Relaxed structures from a DFT study of an N vacancy near the interface of Si3N4 on Si(001)

They can include metastable forms and reference structures, such as a clean host or a free molecule. Learned potentials proposed many of the starting structures, and made any amorphous part.

A periodic cell (H18N71Si163, charge +3), relaxed in r2SCAN:
252
Lattice="11.5491 0 0 0 11.5491 0 0.5542 0.4135 28.1478" pbc="T T T"
Si 6.534 9.047 -0.001
N 11.392 5.122 0.108
N 6.509 10.736 0.08
H 0.078 6.096 0.263
N 4.027 4.015 0.452
N 4.115 0.278 0.578
Si 9.68 0.512 0.766
Si 9.684 8.536 0.903
Si 9.894 4.657 0.957
Si 2.475 3.519 1.139
Si 2.507 0.024 1.235
Si 5.647 3.875 1.173
Si 2.809 7.766 1.314
Si 5.617 11.481 1.398
Si 5.212 7.891 1.512
Si 9.95 2.422 2.205
Si 2.121 5.709 2.35
Si 9.747 6.465 2.386
Si 5.994 1.98 2.545
Si 5.883 5.863 2.493
Si 9.623 10.232 2.474
Si 2.149 9.665 2.572
Si 2.261 1.858 2.706
Si 5.714 9.72 2.909
Si 8.034 2.175 3.713
Si 0.173 6.065 3.692
Si 0.193 2.165 3.775
Si 7.868 6.064 3.771
Si 0.085 9.887 3.755
Si 3.973 5.782 3.881
Si 7.818 9.858 3.94
Si 4.156 1.945 4.036
Si 3.837 9.747 4.204
Si 0.181 4.115 5.118
Si 7.935 4.081 5.118
Si 0.166 7.93 5.148
Si 0.167 0.228 5.186
Si 7.905 0.274 5.219
Si 7.856 7.893 5.245
Si 4.058 3.93 5.299
Si 3.966 7.702 5.313
Si 4.021 0.124 5.481
Si 9.837 4.029 6.522
Si 9.819 0.153 6.594
Si 2.077 4.002 6.56
Si 6.035 3.999 6.562
Si 2.031 7.824 6.604
Si 5.942 7.813 6.603
Si 9.812 7.833 6.553
Si 2.026 0.178 6.672
Si 6.027 0.154 6.677
Si 9.832 2.109 7.922
Si 9.829 5.917 7.941
Si 2.063 2.114 7.983
Si 5.998 2.103 7.981
Si 2.08 5.9 7.954
Si 5.987 5.893 7.96
Si 2.095 9.741 7.966
Si 5.996 9.724 7.976
Si 9.829 9.739 7.951
Si 4.034 2.082 9.296
Si 7.933 2.078 9.319
Si 11.715 2.081 9.347
Si 0.188 5.872 9.332
Si 4.035 5.891 9.284
Si 7.912 5.882 9.315
Si 0.194 9.677 9.342
Si 4.045 9.703 9.3
Si 7.912 9.671 9.338
Si 0.216 11.647 10.622
Si 4.055 11.651 10.594
Si 7.928 11.653 10.607
Si 4.031 3.993 10.674
Si 7.912 3.985 10.712
Si 11.755 3.989 10.731
Si 7.907 7.748 10.74
Si 0.224 7.752 10.744
Si 4.051 7.772 10.695
Si 5.988 11.652 11.928
Si 5.951 3.979 12.04
Si 2.149 11.632 11.964
Si 9.848 11.561 11.96
Si 2.149 3.978 12.09
Si 9.84 3.972 12.083
Si 2.168 7.725 12.126
Si 5.955 7.72 12.1
Si 9.842 7.677 12.102
Si 9.872 1.949 13.248
Si 2.198 1.989 13.333
Si 5.93 2.007 13.301
Si 9.858 9.645 13.349
Si 6.031 9.743 13.29
Si 2.136 9.733 13.354
Si 2.188 5.816 13.602
Si 5.931 5.796 13.557
Si 9.852 5.807 13.588
Si 7.915 1.878 14.501
Si 11.797 1.881 14.588
Si 4.115 9.87 14.62
Si 7.93 9.581 14.682
Si 11.764 9.613 14.731
Si 4.074 2.036 14.781
Si 7.865 5.716 14.92
Si 11.814 5.789 14.993
Si 4.081 5.767 15.115
Si 7.931 11.571 15.888
Si 7.955 3.592 16.044
Si 4.176 8.034 15.996
Si 11.715 11.568 16.004
Si 11.801 3.646 16.091
Si 7.853 7.717 16.172
Si 4.089 11.696 16.154
Si 11.868 7.819 16.286
Si 4.082 3.618 16.565
Si 9.759 0.493 17.267
Si 9.882 2.989 17.254
H 9.624 9.575 17.338
Si 9.787 8.081 17.432
Si 2.413 8.474 17.427
Si 2.051 11.607 17.426
Si 6.14 11.57 17.404
Si 5.973 8.378 17.478
Si 6.294 3.02 17.622
Si 1.893 3.114 17.73
N 6.156 9.996 18.144
N 2.147 10.06 18.279
N 6.466 1.381 18.493
N 1.649 1.464 18.494
N 2.857 7.175 18.538
N 9.908 3.867 18.825
N 5.724 7.343 18.844
N 6.748 4.186 18.866
H 11.707 6.868 18.945
N 1.471 4.307 18.981
H 6.75 9.946 18.974
Si 9.995 10.855 19.346
Si 4.289 6.663 19.418
N 4.156 4.897 19.466
N 11.193 9.608 19.533
Si 8.331 4.015 19.595
Si 1.476 7.059 19.572
H 6.378 7.504 19.606
Si 11.421 4.095 19.731
Si 9.934 8.355 19.823
Si 1.307 9.936 19.823
Si 0.754 1.19 20.044
Si 5.536 4.073 20.124
N 8.822 9.752 20.134
N 10.646 0.643 20.186
H 10.011 1.437 20.22
Si 6.687 1.443 20.284
Si 2.632 4.661 20.265
N 1.762 8.499 20.517
N 7.882 2.653 20.625
N 5.257 2.391 20.696
N 0.468 2.742 20.684
H 4.068 10.501 20.772
N 1.58 11.379 20.809
N 8.477 5.114 20.945
N 1.924 6.085 20.89
N 11.034 4.975 21.199
N 4.285 7.011 21.208
N 6.871 11.545 21.296
H 6.67 5.543 21.533
Si 9.762 6.19 21.488
N 5.9 4.884 21.638
Si 2.697 7.554 21.555
Si 7.959 10.083 21.564
N 6.523 9.167 21.839
N 4.088 10.738 21.763
N 3.355 4.067 21.869
Si 11.197 3.423 22.013
Si 8.312 3.697 21.953
Si 4.492 2.38 22.189
Si 4.456 5.593 22.212
Si 2.619 11.516 22.223
Si 5.702 10.607 22.295
N 2.949 1.646 22.405
N 9.727 2.815 22.408
H 6.507 8.337 22.415
H 11.661 8.969 22.423
H 10.993 11.7 22.789
N 11.286 8.161 22.911
Si 2.321 3.12 22.992
N 2.433 8.101 23.078
N 8.912 9.849 23.105
N 9.258 6.628 23.208
N 0.684 3.162 23.292
Si 9.753 8.329 23.639
N 5.316 2.19 23.742
N 7.987 4.007 23.651
Si 1.045 7.514 23.836
N 2.086 10.87 23.787
N 10.876 11.7 23.803
N 8.133 1.122 23.882
Si 9.021 2.578 23.93
N 4.239 5.93 23.879
N 1.33 5.864 24.023
N 5.947 10.976 23.999
H 4.447 7.974 24.246
Si 9.197 11.284 24.165
Si 2.646 9.276 24.294
Si 6.491 1.028 24.411
H 0.57 5.322 24.423
Si 8.4 5.543 24.369
N 2.972 3.605 24.466
N 4.296 8.896 24.642
Si 2.788 5.305 24.746
Si 0.79 11.62 24.747
N 7.011 6.451 24.809
Si 11.865 2.806 24.91
Si 5.507 5.688 25.013
N 10.166 2.63 25.13
Si 4.395 2.884 25.108
N 1.341 8.481 25.249
Si 5.508 9.885 25.274
N 10.025 8.563 25.401
N 1.244 1.564 25.535
N 5.217 4.204 25.802
N 8.772 10.989 25.829
N 11.895 4.17 25.937
N 9.113 5.123 25.93
N 11.883 10.777 26.104
N 6.498 1.129 26.165
Si 10.232 3.91 26.233
N 6.942 8.969 26.229
Si 11.606 9.109 26.179
N 3.869 1.794 26.32
Si 8.78 9.364 26.278
Si 6.737 7.206 26.386
N 2.784 5.457 26.483
N 5.181 6.596 26.525
N 4.679 10.655 26.514
Si 2.255 1.792 26.949
Si 7.948 0.516 27
Si 4.986 0.703 27.003
H 4.01 10.091 27.021
Si 4.417 5.16 27.065
Si 1.394 4.67 27.166
H 10.048 3.418 27.603
Si 8.558 5.24 27.626
N 7.737 6.72 27.651
Si 11.962 11.122 27.784
N 8.986 1.422 27.912
N 2.04 3.269 27.931
H 8.355 7.447 28.003
H 2.964 8.344 28.033
N 8.821 9.111 27.993
N 11.563 9.288 27.955
N 1.984 11.955 28.001
H 7.768 3.099 28.056
N 7.417 4.064 28.115

A periodic cell (H18N71Si163, net moment 1 μB), relaxed in r2SCAN:
252
Lattice="11.5491 0 0 0 11.5491 0 0.5542 0.4135 28.1478" pbc="T T T"
N 6.867 3.561 0.005
Si 6.556 8.975 0.043
N 11.399 5.059 0.073
N 6.548 10.663 0.132
H 0.101 6.024 0.253
N 4.038 3.972 0.448
N 4.147 0.256 0.584
Si 9.71 0.48 0.805
Si 9.92 4.584 0.96
Si 9.712 8.486 0.968
Si 2.481 3.489 1.133
Si 5.645 3.825 1.192
Si 2.538 11.544 1.242
Si 2.814 7.741 1.324
Si 5.636 11.437 1.421
Si 5.21 7.849 1.541
Si 9.97 2.392 2.212
Si 2.124 5.679 2.34
Si 9.767 6.403 2.371
Si 5.887 5.822 2.501
Si 9.63 10.218 2.485
Si 5.994 1.942 2.565
Si 2.162 9.652 2.574
Si 2.266 1.833 2.699
Si 5.713 9.691 2.93
Si 8.037 2.172 3.719
Si 0.182 6.062 3.698
Si 0.201 2.161 3.787
Si 7.874 6.055 3.768
Si 0.098 9.887 3.767
Si 3.967 5.776 3.882
Si 4.148 1.941 4.048
Si 7.823 9.852 3.952
Si 3.837 9.737 4.22
Si 0.184 4.115 5.112
Si 7.931 4.082 5.116
Si 0.169 7.928 5.142
Si 0.168 0.229 5.19
Si 7.895 0.275 5.222
Si 7.853 7.888 5.24
Si 4.048 3.932 5.298
Si 3.95 7.7 5.316
Si 4.008 0.128 5.486
Si 9.83 4.057 6.517
Si 9.812 0.177 6.596
Si 2.066 4.027 6.564
Si 6.021 4.026 6.56
Si 2.024 7.839 6.613
Si 5.931 7.831 6.599
Si 9.811 7.854 6.552
Si 2.017 0.199 6.685
Si 6.014 0.182 6.681
Si 9.817 2.145 7.915
Si 9.817 5.943 7.937
Si 9.811 9.762 7.948
Si 2.045 2.146 7.986
Si 5.98 2.139 7.979
Si 2.059 5.924 7.962
Si 5.97 5.923 7.96
Si 5.975 9.748 7.972
Si 2.074 9.76 7.972
Si 4.013 2.137 9.298
Si 7.915 2.136 9.314
Si 11.692 2.137 9.348
Si 4.013 5.938 9.291
Si 7.891 5.933 9.311
Si 11.716 5.918 9.339
Si 7.889 9.724 9.337
Si 11.722 9.731 9.348
Si 4.025 9.757 9.306
Si 4.027 0.164 10.598
Si 7.901 0.167 10.599
Si 11.725 0.158 10.623
Si 4.005 4.049 10.687
Si 7.889 4.049 10.713
Si 11.722 4.044 10.743
Si 4.022 7.827 10.702
Si 7.879 7.801 10.737
Si 11.734 7.802 10.747
Si 5.964 0.194 11.923
Si 2.112 0.176 11.958
Si 5.926 4.057 12.044
Si 9.809 11.647 11.962
Si 9.804 4.047 12.092
Si 2.115 4.052 12.103
Si 2.126 7.806 12.125
Si 5.928 7.802 12.102
Si 9.803 7.757 12.106
Si 9.819 2.03 13.264
Si 5.899 2.096 13.313
Si 9.804 9.731 13.348
Si 2.083 9.828 13.336
Si 5.997 9.839 13.282
Si 2.151 2.07 13.357
Si 2.147 5.903 13.606
Si 5.897 5.881 13.562
Si 9.814 5.89 13.595
Si 7.872 1.974 14.529
Si 11.733 1.976 14.601
Si 4.065 9.997 14.569
Si 7.885 9.694 14.689
Si 11.709 9.731 14.712
Si 4.04 2.163 14.785
Si 7.827 5.81 14.924
Si 11.771 5.887 14.996
Si 4.04 5.898 15.112
Si 7.862 11.675 15.932
Si 4.152 8.193 15.963
Si 11.633 11.667 16.023
Si 4.029 0.256 16.125
Si 7.902 3.696 16.071
Si 11.739 3.743 16.103
Si 7.816 7.823 16.166
Si 11.838 7.94 16.257
Si 4.019 3.772 16.567
Si 9.681 0.571 17.328
Si 9.823 3.08 17.288
H 9.565 9.672 17.332
Si 9.763 8.183 17.402
Si 2.381 8.646 17.373
Si 1.996 11.744 17.375
Si 6.043 11.684 17.401
Si 5.941 8.507 17.456
Si 6.202 3.202 17.63
Si 1.838 3.249 17.734
N 6.073 10.11 18.184
N 2.128 10.213 18.239
N 6.305 1.539 18.465
N 1.616 1.579 18.461
N 2.827 7.407 18.524
N 5.706 7.363 18.74
N 9.849 3.969 18.849
H 6.425 6.646 18.785
H 11.69 7.118 18.833
N 6.688 4.348 18.908
N 1.394 4.456 18.96
H 6.728 10.049 18.969
N 4.065 5.104 19.432
Si 4.227 6.832 19.398
Si 9.938 10.912 19.432
Si 1.423 7.31 19.527
N 11.189 9.716 19.456
Si 8.273 4.095 19.633
Si 11.377 4.181 19.742
Si 10.003 8.386 19.8
Si 1.287 10.098 19.779
Si 0.743 1.275 20.014
N 10.64 0.706 20.207
Si 6.432 1.717 20.222
Si 5.424 4.317 20.163
H 9.999 1.49 20.298
Si 2.525 4.88 20.255
N 8.867 9.727 20.264
N 1.734 8.707 20.528
N 7.83 2.679 20.605
N 0.461 2.813 20.62
N 5.114 2.733 20.681
N 1.797 6.314 20.813
N 1.585 11.496 20.794
H 3.979 10.244 20.904
N 8.481 5.118 21.02
N 4.211 7.17 21.187
N 11.044 4.99 21.258
H 5.934 8.614 21.257
N 5.996 0.61 21.524
Si 2.627 7.705 21.534
H 6.558 5.823 21.584
Si 9.773 6.187 21.578
N 5.844 5.106 21.651
Si 8.174 9.173 21.744
N 3.13 4.367 21.812
N 6.477 9.306 21.771
N 3.952 10.438 21.906
Si 11.258 3.41 22.015
Si 8.336 3.66 21.962
Si 4.885 1.846 22.15
Si 4.334 5.691 22.201
Si 2.623 11.499 22.226
Si 5.63 10.659 22.332
N 3.172 1.592 22.353
N 9.772 2.767 22.362
H 11.608 8.928 22.569
Si 2.511 3.117 22.836
H 10.988 11.6 22.809
N 11.29 8.062 22.996
N 2.416 8.095 23.108
N 0.829 3.017 23.199
N 8.891 9.573 23.308
N 9.358 6.454 23.354
N 8.01 3.871 23.668
N 5.433 2.09 23.814
Si 9.803 8.127 23.816
N 2.07 10.863 23.803
N 10.869 11.541 23.82
N 8.202 0.988 23.882
Si 9.091 2.455 23.887
N 4.235 5.957 23.898
Si 1.082 7.462 23.895
N 6.006 10.893 24.034
N 1.347 5.818 24.051
Si 9.206 11.13 24.212
H 4.433 7.956 24.254
Si 2.656 9.272 24.307
N 3.063 3.557 24.38
Si 8.421 5.384 24.429
Si 6.569 0.938 24.466
H 0.589 5.292 24.478
Si 2.82 5.239 24.723
N 4.289 8.858 24.699
Si 11.985 2.764 24.829
N 7.06 6.345 24.849
Si 0.782 11.562 24.779
N 10.273 2.552 25.048
Si 5.515 5.661 25.001
Si 4.454 2.831 25.072
N 1.378 8.455 25.298
Si 5.537 9.811 25.302
N 1.278 1.505 25.539
N 10.09 8.426 25.548
N 5.244 4.167 25.784
N 11.954 4.114 25.88
N 8.806 10.882 25.885
N 9.126 4.939 25.976
N 6.566 1.054 26.21
Si 10.309 3.769 26.22
N 11.883 10.731 26.15
N 3.915 1.759 26.313
N 6.978 8.878 26.277
Si 11.652 9.053 26.259
Si 6.778 7.113 26.417
Si 8.815 9.26 26.353
N 2.813 5.379 26.466
N 5.206 6.549 26.54
N 4.736 10.609 26.545
Si 2.295 1.741 26.94
Si 5.025 0.668 27.012
H 4.034 10.066 27.031
Si 7.991 0.427 27.052
Si 1.419 4.609 27.141
Si 4.443 5.102 27.053
H 10.242 3.288 27.598
Si 8.588 5.117 27.652
N 7.792 6.614 27.666
Si 11.992 11.094 27.827
N 9.024 1.365 27.923
N 2.056 3.216 27.926
H 2.987 8.334 28.04
N 11.602 9.26 28.027
N 2.029 11.909 27.998
H 7.771 3.009 28.112
H 8.383 7.342 28.058
N 8.838 9.026 28.063

A periodic cell (H18N71Si163, charge -1), relaxed in r2SCAN:
252
Lattice="11.5491 0 0 0 11.5491 0 0.5542 0.4135 28.1478" pbc="T T T"
N 6.855 3.538 0.038
Si 6.556 8.956 0.034
N 11.399 5.036 0.082
N 6.549 10.645 0.135
H 0.084 6.009 0.241
N 4.027 3.958 0.456
N 4.147 0.241 0.58
Si 9.707 0.468 0.802
Si 9.921 4.559 0.969
Si 9.714 8.476 0.968
Si 2.471 3.474 1.132
Si 5.628 3.81 1.21
Si 2.538 11.532 1.237
Si 2.813 7.73 1.328
Si 5.635 11.421 1.417
Si 5.209 7.84 1.541
Si 9.967 2.375 2.22
Si 2.119 5.669 2.342
Si 9.768 6.391 2.371
Si 5.879 5.815 2.507
Si 9.629 10.208 2.487
Si 5.984 1.925 2.575
Si 2.16 9.644 2.574
Si 2.262 1.82 2.7
Si 5.709 9.681 2.931
Si 8.032 2.163 3.723
Si 0.18 6.056 3.701
Si 0.199 2.15 3.792
Si 7.872 6.049 3.768
Si 0.097 9.881 3.769
Si 3.961 5.772 3.887
Si 7.821 9.846 3.953
Si 4.14 1.932 4.054
Si 3.835 9.732 4.222
Si 0.183 4.109 5.113
Si 7.929 4.078 5.116
Si 0.168 7.923 5.144
Si 0.167 0.221 5.195
Si 7.892 0.268 5.225
Si 7.852 7.882 5.241
Si 4.045 3.927 5.301
Si 3.947 7.697 5.321
Si 4.003 0.121 5.493
Si 9.829 4.055 6.518
Si 9.81 0.174 6.6
Si 2.064 4.026 6.567
Si 6.021 4.026 6.56
Si 2.022 7.838 6.618
Si 5.931 7.83 6.602
Si 9.81 7.853 6.554
Si 2.014 0.195 6.692
Si 6.012 0.18 6.685
Si 9.818 2.144 7.916
Si 9.818 5.943 7.939
Si 2.044 2.146 7.989
Si 5.982 2.141 7.979
Si 2.059 5.923 7.966
Si 5.97 5.922 7.963
Si 5.975 9.747 7.976
Si 2.072 9.758 7.979
Si 9.811 9.761 7.953
Si 4.016 2.143 9.296
Si 7.917 2.14 9.315
Si 4.013 5.942 9.295
Si 7.893 5.936 9.314
Si 11.716 5.921 9.344
Si 7.89 9.727 9.341
Si 4.025 9.76 9.311
Si 11.693 2.139 9.352
Si 11.722 9.733 9.355
Si 4.031 0.174 10.596
Si 7.903 0.173 10.601
Si 11.727 0.163 10.629
Si 11.724 4.047 10.748
Si 4.008 4.052 10.689
Si 7.894 4.052 10.716
Si 4.024 7.831 10.707
Si 7.881 7.804 10.742
Si 11.736 7.805 10.754
Si 5.966 0.204 11.922
Si 2.119 0.189 11.958
Si 5.932 4.065 12.044
Si 9.809 11.655 11.967
Si 2.119 4.058 12.105
Si 9.808 4.053 12.1
Si 2.129 7.815 12.131
Si 5.93 7.81 12.108
Si 9.805 7.764 12.112
Si 9.822 2.037 13.273
Si 5.904 2.106 13.314
Si 2.095 9.844 13.334
Si 6.003 9.853 13.282
Si 2.15 2.079 13.364
Si 9.808 9.741 13.352
Si 2.152 5.908 13.609
Si 5.904 5.887 13.565
Si 9.819 5.898 13.602
Si 7.873 1.983 14.538
Si 11.733 1.981 14.617
Si 4.074 10.008 14.575
Si 7.887 9.702 14.691
Si 11.723 9.751 14.703
Si 4.045 2.181 14.783
Si 7.831 5.821 14.932
Si 11.779 5.902 15.001
Si 4.048 5.903 15.113
Si 7.874 11.683 15.938
Si 4.182 8.194 15.96
Si 11.628 11.672 16.043
Si 4.04 0.278 16.121
Si 7.901 3.706 16.078
Si 11.727 3.755 16.111
Si 7.845 7.835 16.169
Si 11.865 7.97 16.237
Si 4.014 3.78 16.577
Si 9.813 3.087 17.307
H 9.593 9.696 17.258
Si 9.678 0.567 17.363
Si 9.802 8.212 17.382
Si 2.42 8.659 17.366
Si 6.054 11.695 17.403
Si 2.01 11.76 17.376
Si 5.965 8.511 17.459
Si 6.202 3.211 17.64
Si 1.82 3.261 17.744
N 6.077 10.12 18.176
N 2.211 10.232 18.227
N 6.311 1.547 18.467
N 1.61 1.592 18.465
N 2.845 7.418 18.518
H 11.751 7.125 18.708
N 5.702 7.38 18.744
N 9.829 3.994 18.853
N 6.679 4.344 18.921
N 1.376 4.469 18.961
H 6.5 6.798 18.971
H 6.63 10.058 19.034
N 11.258 9.767 19.331
N 4.056 5.104 19.435
Si 4.231 6.834 19.399
Si 1.418 7.327 19.504
Si 9.96 10.878 19.473
Si 8.262 4.111 19.657
Si 1.327 10.125 19.746
Si 11.35 4.222 19.762
Si 10.145 8.354 19.778
Si 0.733 1.292 20.028
N 10.646 0.696 20.238
Si 6.444 1.721 20.228
Si 5.412 4.313 20.172
Si 2.509 4.891 20.252
N 8.998 9.635 20.332
H 9.992 1.463 20.372
N 1.742 8.726 20.508
N 7.834 2.683 20.618
N 0.44 2.838 20.623
N 5.112 2.724 20.685
N 1.782 6.33 20.796
N 1.611 11.512 20.783
H 3.991 10.22 20.906
N 8.453 5.123 21.049
N 4.202 7.167 21.191
N 10.996 5.026 21.269
H 5.919 8.547 21.355
N 6.011 0.605 21.521
Si 2.616 7.712 21.519
H 6.561 5.796 21.61
Si 9.681 6.301 21.604
N 5.824 5.1 21.661
Si 8.225 8.933 21.748
N 6.519 9.288 21.713
N 3.111 4.374 21.811
N 3.977 10.431 21.904
Si 11.242 3.453 22.02
Si 8.342 3.663 21.982
Si 4.89 1.829 22.15
Si 4.32 5.692 22.205
Si 2.642 11.492 22.219
Si 5.677 10.63 22.302
N 3.176 1.588 22.358
N 9.776 2.764 22.378
H 11.562 8.908 22.568
Si 2.506 3.113 22.83
H 10.977 11.577 22.805
N 11.269 8.037 23.004
N 2.405 8.09 23.097
N 0.823 3.024 23.196
N 8.868 9.512 23.357
N 9.411 6.378 23.455
N 8.001 3.836 23.693
N 5.435 2.068 23.817
Si 9.786 8.079 23.843
N 2.077 10.854 23.797
N 10.862 11.508 23.817
N 8.206 0.955 23.883
Si 9.091 2.424 23.893
N 4.234 5.95 23.908
Si 1.073 7.451 23.885
N 6.012 10.869 24.024
N 1.351 5.81 24.053
Si 9.193 11.074 24.203
H 4.422 7.932 24.262
Si 2.653 9.26 24.298
N 3.066 3.546 24.376
H 0.579 5.28 24.441
Si 6.574 0.913 24.458
Si 8.436 5.338 24.466
Si 2.817 5.228 24.724
N 4.284 8.838 24.701
Si 11.98 2.751 24.82
Si 0.777 11.543 24.767
N 7.067 6.307 24.873
Si 5.516 5.641 25.006
N 10.273 2.52 25.061
Si 4.453 2.814 25.066
N 1.379 8.443 25.292
Si 5.538 9.793 25.288
N 1.278 1.491 25.53
N 10.104 8.395 25.582
N 5.238 4.147 25.791
N 11.949 4.097 25.879
N 8.813 10.863 25.898
N 9.109 4.875 26.024
N 11.89 10.716 26.148
N 6.567 1.032 26.208
Si 10.313 3.726 26.243
N 3.914 1.742 26.311
N 6.982 8.853 26.289
Si 11.655 9.036 26.258
Si 6.782 7.085 26.428
Si 8.825 9.239 26.357
N 2.809 5.363 26.471
N 4.745 10.589 26.543
N 5.205 6.53 26.553
Si 2.293 1.725 26.93
Si 7.993 0.407 27.049
Si 5.027 0.65 27.005
H 4.027 10.051 27.009
Si 1.413 4.591 27.137
Si 4.439 5.084 27.056
H 10.3 3.262 27.631
Si 8.577 5.086 27.679
N 7.79 6.59 27.688
Si 11.992 11.081 27.821
N 9.013 1.354 27.932
N 2.051 3.198 27.925
H 2.984 8.325 28.045
N 11.607 9.254 28.034
N 2.027 11.897 27.997
H 7.753 2.984 28.136
H 8.386 7.319 28.069
N 8.838 9.007 28.073
